Relaxed structures from a DFT study of the reaction Ge2H6(g) → Ge2H5* + H* (dissociative adsorption) at two neighbouring atoms of a step's edge (bare Si and bare Si) on otherwise H-covered Si(001)-2×1 with unrebonded SB steps

They can include metastable forms and reference structures, such as a clean host or a free molecule. Learned potentials proposed many of the starting structures, and made any amorphous part.

A slab (Ge2H104Si204, net moment 2 μB), relaxed in r2SCAN+rVV10 with the first 128 atoms held:
310
Lattice="15.3748 0 0 0 30.7495 0 0 0 27.5" pbc="T T F"
H 1.922 0.789 6
H 5.766 0.789 6
H 9.609 0.789 6
H 13.453 0.789 6
H 1.922 3.055 6
H 5.766 3.055 6
H 9.609 3.055 6
H 13.453 3.055 6
H 1.922 4.633 6
H 5.766 4.633 6
H 9.609 4.633 6
H 13.453 4.633 6
H 1.922 6.899 6
H 5.766 6.899 6
H 9.609 6.899 6
H 13.453 6.899 6
H 1.922 8.476 6
H 5.766 8.476 6
H 9.609 8.476 6
H 13.453 8.476 6
H 1.922 10.742 6
H 5.766 10.742 6
H 9.609 10.742 6
H 13.453 10.742 6
H 1.922 12.32 6
H 5.766 12.32 6
H 9.609 12.32 6
H 13.453 12.32 6
H 1.922 14.586 6
H 5.766 14.586 6
H 9.609 14.586 6
H 13.453 14.586 6
H 1.922 16.164 6
H 5.766 16.164 6
H 9.609 16.164 6
H 13.453 16.164 6
H 1.922 18.43 6
H 5.766 18.43 6
H 9.609 18.43 6
H 13.453 18.43 6
H 1.922 20.007 6
H 5.766 20.007 6
H 9.609 20.007 6
H 13.453 20.007 6
H 1.922 22.273 6
H 5.766 22.273 6
H 9.609 22.273 6
H 13.453 22.273 6
H 1.922 23.851 6
H 5.766 23.851 6
H 9.609 23.851 6
H 13.453 23.851 6
H 1.922 26.117 6
H 5.766 26.117 6
H 9.609 26.117 6
H 13.453 26.117 6
H 1.922 27.695 6
H 5.766 27.695 6
H 9.609 27.695 6
H 13.453 27.695 6
H 1.922 29.961 6
H 5.766 29.961 6
H 9.609 29.961 6
H 13.453 29.961 6
Si 1.922 1.922 6.968
Si 5.766 1.922 6.968
Si 9.609 1.922 6.968
Si 13.453 1.922 6.968
Si 1.922 5.766 6.968
Si 5.766 5.766 6.968
Si 9.609 5.766 6.968
Si 13.453 5.766 6.968
Si 1.922 9.609 6.968
Si 5.766 9.609 6.968
Si 9.609 9.609 6.968
Si 13.453 9.609 6.968
Si 1.922 13.453 6.968
Si 5.766 13.453 6.968
Si 9.609 13.453 6.968
Si 13.453 13.453 6.968
Si 1.922 17.297 6.968
Si 5.766 17.297 6.968
Si 9.609 17.297 6.968
Si 13.453 17.297 6.968
Si 1.922 21.14 6.968
Si 5.766 21.14 6.968
Si 9.609 21.14 6.968
Si 13.453 21.14 6.968
Si 1.922 24.984 6.968
Si 5.766 24.984 6.968
Si 9.609 24.984 6.968
Si 13.453 24.984 6.968
Si 1.922 28.828 6.968
Si 5.766 28.828 6.968
Si 9.609 28.828 6.968
Si 13.453 28.828 6.968
Si 0 1.922 8.327
Si 3.844 1.922 8.327
Si 7.687 1.922 8.327
Si 11.531 1.922 8.327
Si 0 5.766 8.327
Si 3.844 5.766 8.327
Si 7.687 5.766 8.327
Si 11.531 5.766 8.327
Si 0 9.609 8.327
Si 3.844 9.609 8.327
Si 7.687 9.609 8.327
Si 11.531 9.609 8.327
Si 0 13.453 8.327
Si 3.844 13.453 8.327
Si 7.687 13.453 8.327
Si 11.531 13.453 8.327
Si 0 17.297 8.327
Si 3.844 17.297 8.327
Si 7.687 17.297 8.327
Si 11.531 17.297 8.327
Si 0 21.14 8.327
Si 3.844 21.14 8.327
Si 7.687 21.14 8.327
Si 11.531 21.14 8.327
Si 0 24.984 8.327
Si 3.844 24.984 8.327
Si 7.687 24.984 8.327
Si 11.531 24.984 8.327
Si 0 28.828 8.327
Si 3.844 28.828 8.327
Si 7.687 28.828 8.327
Si 11.531 28.828 8.327
Si 0 0.002 9.624
Si 3.844 0.002 9.624
Si 7.687 0.002 9.624
Si 11.531 0.002 9.624
Si 0.001 7.685 9.623
Si 3.843 7.685 9.624
Si 7.689 7.686 9.625
Si 11.53 7.686 9.625
Si 0.001 3.843 9.745
Si 3.843 3.844 9.746
Si 7.688 3.844 9.745
Si 11.53 3.844 9.746
Si 3.86 11.514 9.715
Si 7.673 11.514 9.716
Si 11.546 11.514 9.716
Si 15.357 11.514 9.715
Si 3.861 15.372 9.685
Si 7.664 15.371 9.685
Si 11.555 15.37 9.686
Si 15.357 15.373 9.684
Si 3.878 19.218 9.682
Si 7.654 19.217 9.683
Si 11.566 19.217 9.683
Si 15.34 19.218 9.683
Si 3.864 23.065 9.686
Si 7.667 23.065 9.686
Si 11.551 23.065 9.686
Si 15.355 23.065 9.686
Si 3.861 26.923 9.714
Si 7.67 26.923 9.714
Si 11.548 26.923 9.714
Si 15.358 26.923 9.714
Si 1.922 0.021 10.932
Si 5.766 0.006 10.932
Si 9.609 0.021 10.932
Si 13.453 0.006 10.932
Si 1.922 7.667 10.932
Si 5.766 7.679 10.931
Si 9.609 7.669 10.937
Si 13.454 7.678 10.93
Si 1.921 15.328 10.994
Si 9.609 15.325 10.987
Si 1.922 19.218 10.954
Si 9.611 19.214 10.956
Si 1.922 23.109 10.995
Si 9.609 23.108 10.994
Si 1.921 11.444 11.053
Si 9.609 11.442 11.057
Si 5.766 11.515 11.139
Si 13.452 11.517 11.14
Si 5.763 15.385 11.098
Si 13.457 15.385 11.099
Si 5.766 19.217 11.125
Si 13.452 19.215 11.128
Si 5.765 23.051 11.1
Si 13.453 23.05 11.1
Si 5.765 26.919 11.14
Si 13.453 26.918 11.14
Si 1.922 26.994 11.052
Si 9.609 26.993 11.052
Si 1.922 3.844 11.153
Si 5.766 3.843 11.152
Si 9.609 3.844 11.154
Si 13.453 3.842 11.15
Si 1.921 13.383 12.335
Si 9.611 13.377 12.344
Si 1.922 17.286 12.269
Si 9.612 17.277 12.269
Si 1.922 21.15 12.268
Si 9.609 21.149 12.268
Si 1.922 25.054 12.334
Si 9.609 25.054 12.333
Si 1.922 1.831 12.416
Si 5.766 1.825 12.411
Si 9.609 1.831 12.416
Si 13.453 1.825 12.411
Si 1.922 5.856 12.416
Si 5.766 5.862 12.412
Si 9.609 5.857 12.418
Si 13.454 5.86 12.41
Si 1.922 9.488 12.4
Si 5.764 9.5 12.404
Si 9.61 9.49 12.408
Si 13.456 9.5 12.401
Si 1.922 28.949 12.399
Si 5.766 28.934 12.408
Si 9.609 28.949 12.399
Si 13.453 28.934 12.408
Si 5.759 13.474 12.498
Si 13.456 13.477 12.499
Si 5.765 17.291 12.523
Si 13.451 17.289 12.527
Si 5.765 21.142 12.522
Si 13.453 21.141 12.522
Si 5.765 24.955 12.496
Si 13.453 24.955 12.496
Si -0.001 1.21 13.628
Si 3.845 1.21 13.629
Si 7.687 1.21 13.629
Si 11.532 1.21 13.628
Si -0.001 6.477 13.628
Si 3.845 6.477 13.629
Si 7.686 6.479 13.631
Si 11.534 6.475 13.627
Si 0 8.888 13.623
Si 3.844 8.889 13.623
Si 7.683 8.892 13.625
Si 11.538 8.886 13.619
Si 0 29.548 13.624
Si 3.843 29.548 13.624
Si 7.688 29.548 13.624
Si 11.531 29.548 13.624
Si 7.755 13.533 13.738
Si 11.463 13.527 13.743
Si 0.072 13.478 13.773
Si 3.769 13.478 13.773
Si 0.111 17.296 13.763
Si 3.732 17.297 13.763
Si 7.8 17.3 13.756
Si 11.418 17.295 13.768
Si 0.111 21.138 13.761
Si 3.733 21.139 13.761
Si 7.798 21.141 13.76
Si 11.42 21.142 13.761
Si 0.071 24.956 13.769
Si 3.773 24.956 13.768
Si 7.758 24.958 13.768
Si 11.46 24.958 13.768
H 0.093 12.261 14.644
H 3.75 12.261 14.643
H 0.087 26.173 14.64
H 3.756 26.173 14.64
H 7.775 26.176 14.638
H 11.443 26.177 14.637
H 3.847 1.738 15.025
H 7.684 1.738 15.025
H 11.535 1.738 15.025
H 15.371 1.738 15.025
H 3.847 5.949 15.025
H 11.538 5.95 15.025
H 15.371 5.948 15.025
H 7.682 5.951 15.028
H 0.004 9.419 15.018
H 3.839 9.419 15.018
H 7.672 9.422 15.02
H 11.555 9.408 15.017
Si 0.717 15.387 14.999
Si 3.128 15.387 14.999
Si 8.402 15.391 15.007
Si 10.809 15.383 15.014
Si 0.718 19.218 14.98
Si 3.126 19.218 14.98
Si 8.406 19.221 14.978
Si 10.812 19.223 14.98
Si 0.716 23.049 14.996
Si 3.127 23.049 14.996
Si 8.404 23.051 14.996
Si 10.814 23.052 14.996
H 0.008 29.018 15.019
H 3.836 29.018 15.019
H 7.695 29.018 15.019
H 11.523 29.018 15.019
H 9.587 11.521 15.341
H 0.181 15.406 16.392
H 3.666 15.406 16.391
H 7.836 15.435 16.386
H 11.352 15.408 16.404
H 0.182 19.219 16.373
H 3.663 19.219 16.373
H 7.865 19.218 16.37
H 11.348 19.223 16.374
H 0.18 23.031 16.389
H 3.664 23.031 16.389
H 7.867 23.032 16.388
H 11.351 23.032 16.389
Ge 9.975 11.264 16.797
H 11.476 11.495 16.941
H 9.667 9.807 17.127
H 7.283 12.769 17.879
H 9.32 14.135 18.215
Ge 8.757 12.72 18.267
H 8.866 12.212 19.701
